Relaxed point defects in ThFeIr2 (P4/mmm)

Each is one defect in a periodic cell, named by the atoms that it adds and removes. Nearby atoms may have rearranged, and its site needn't be the most stable one. Unless it was free, the lattice is the bulk crystal's, which may come from another functional.

One Fe vacancy (Fe11Ir24Th12, net moment 2.5 μB), relaxed in r2SCAN:
47
Lattice="-8.5423 0 -3.8857 8.5423 8.5423 7.7715 4.2711 4.2711 -7.7715" pbc="T T T"
Ir -2.411 4.423 -9.438
Th 0.001 4.349 -7.868
Fe 2.191 6.531 -7.401
Fe -2.203 6.303 -7.271
Ir 2.08 4.487 -5.848
Ir -0.03 6.45 -5.797
Ir 2.193 8.388 -5.828
Ir -2.129 4.32 -5.688
Ir 4.185 6.343 -5.657
Ir -4.099 2.164 -5.623
Fe -2.04 2.082 -4.084
Th 4.614 8.749 -4.037
Fe 2.119 6.616 -3.935
Th 8.409 8.668 -3.878
Th 0.062 4.327 -3.73
Th 3.954 4.233 -3.593
Fe 2.251 10.771 -3.417
Ir 1.963 2.1 -2.344
Ir 2.334 8.511 -2.113
Ir 0.006 6.542 -1.953
Fe 7.011 10.726 -2
Ir -3.351 2.319 -1.897
Ir 4.334 6.482 -1.916
Ir 4.464 10.666 -1.862
Ir 9.462 10.691 -1.936
Ir -0.591 2.266 -1.816
Ir 6.344 8.392 -1.824
Ir -1.998 4.619 -1.711
Fe 2.153 6.212 -0.946
Th 8.505 8.686 0.007
Th 0.424 4.11 0.13
Fe 6.41 6.422 0.082
Th 0.382 8.569 0.118
Th 4.216 4.323 0.161
Th 4.122 8.568 0.206
Fe 6.276 10.785 0.318
Ir 2.053 6.297 1.455
Ir 2.55 2.702 2.023
Ir -0.562 6.398 1.971
Ir 8.397 10.819 1.958
Ir 4.518 6.565 2.079
Ir 6.485 8.642 2.108
Fe 10.652 10.745 2.924
Fe 6.563 6.6 3.671
Th 0.175 8.586 3.849
Th 3.98 8.685 4.009
Ir 6.494 8.627 5.629
